Relaxed surfaces of Dy3GaO6 (Cmc21)

Miller indices refer to the conventional cell with roughly a = 8.9 Å, b = 11.1 Å, c = 5.4 Å. A slab's termination, or an adsorbate's site, needn't be the most stable one. Unless it was free, the lattice is the bulk crystal's, which may come from another functional.

A (110) slab (12 Dy, 4 Ga and 24 O atoms), relaxed in r2SCAN:
40
Lattice="5.3995 0 0 0 7.0774 0 0 0 28.6047" pbc="T T F"
O 2.058 5.589 7.878
O 1.937 1.638 8.118
Dy 2.826 3.572 8.157
Ga 2.765 0.069 8.607
O 4.555 0.198 8.945
O 4.488 3.56 9.438
Dy 0.339 5.482 9.541
O 1.741 3.744 9.96
Dy 0.524 1.818 10.064
O 1.832 6.973 10.298
O 4.57 5.615 11.446
Dy 3.252 3.624 11.595
O 4.475 1.748 11.803
O 1.771 1.996 12.071
Dy 2.998 0.15 12.198
O 1.954 5.21 12.805
Ga 0.139 5.381 13.017
O 4.563 3.907 13.612
Dy 0.305 1.946 13.682
O 4.779 6.743 14.044
O 2.08 0.335 14.56
Dy 3.004 5.131 14.923
O 1.863 3.171 14.993
Ga 2.839 1.696 15.587
O 4.654 1.868 15.8
Dy 0.298 6.928 16.407
O 4.47 5.082 16.534
O 1.775 5.33 16.801
Dy 0.552 3.453 17.01
O 1.87 1.463 17.159
O 4.531 0.104 18.306
Dy 3.224 5.259 18.541
O 4.44 3.334 18.644
Dy 3.039 1.595 19.064
O 1.788 3.517 19.167
O 1.855 6.879 19.66
Ga 0.065 7.008 19.998
Dy 0.126 3.506 20.448
O 4.637 5.439 20.487
O 4.758 1.488 20.727

A (221) slab (24 Dy, 8 Ga and 48 O atoms), relaxed in r2SCAN with the first 35 atoms held:
80
Lattice="7.0774 0 0 1.5704 12.8156 0 0 0 26.4832" pbc="T T F"
Dy 1.723 2.847 11.134
O 4.719 7.947 11.086
Ga 3.241 9.082 11.095
O 6.636 10.949 11.221
Dy 3.543 5.904 11.364
O 1.907 7.863 11.579
Dy 5.01 12.475 11.588
Dy 6.675 8.83 11.798
Dy 5.209 2.695 11.852
Ga 6.978 5.372 11.888
O 3.438 10.698 11.94
Dy 8.496 11.887 12.027
O 1.409 0.855 12.157
O 3.3 3.874 12.264
O 5.347 0.529 12.485
O 7.239 3.713 12.697
O 6.78 6.817 12.998
O 3.582 6.27 13.528
O 1.234 9.848 13.485
O 5.499 9.437 13.768
Ga 1.67 0.817 14.002
Dy 1.723 7.397 14.041
O 4.719 12.496 13.994
O 5.065 2.683 14.128
Dy 3.543 10.454 14.271
Dy 3.439 4.209 14.495
O 1.907 12.413 14.486
Dy 5.105 0.565 14.705
O 1.868 2.432 14.848
Dy 5.209 7.244 14.759
Ga 6.978 9.922 14.795
Dy 6.925 3.622 14.935
O 1.409 5.404 15.064
O 3.3 8.424 15.172
O 5.347 5.079 15.392
O 1.536 0.526 7.789
O 5.178 9.901 7.768
O 5.437 0.324 8.014
O 4.761 3.5 8.003
O 6.748 6.397 8.261
Dy 3.42 11.123 8.333
Dy 3.544 1.375 8.42
Ga 3.349 4.509 8.38
O 1.909 3.487 8.636
Dy 5.128 7.951 8.729
Ga 7.054 0.759 8.794
O 3.428 6.247 8.826
Dy 6.687 4.292 8.876
Dy 6.735 11.021 9.008
O 2.936 9.063 9.211
Dy 1.397 7.291 9.3
O 4.9 12.103 9.403
O 6.966 8.804 9.581
O 1.716 11.87 9.679
O 6.859 2.249 9.929
O 3.581 1.753 10.514
O 1.258 5.346 10.575
O 5.528 4.894 10.74
O 7.208 8.241 15.522
O 6.778 11.353 15.862
O 6.717 1.625 16.315
O 3.602 10.838 16.353
O 3.879 1.193 16.498
O 3.112 4.286 16.845
Ga 1.629 5.428 16.952
Dy 1.963 2.193 17.146
O 5.126 7.161 17.139
O 7.37 4.176 17.224
Dy 1.706 11.916 17.164
Dy 3.428 8.805 17.409
Dy 5.172 4.909 17.561
Dy 5.18 11.843 17.629
Ga 5.363 1.619 17.693
O 1.727 7.029 17.767
Dy 6.995 8.456 17.751
O 1.534 9.867 17.902
O 1.787 0.262 18.04
O 5.268 9.731 18.27
O 7.102 12.734 18.352
O 4.94 3.073 18.605
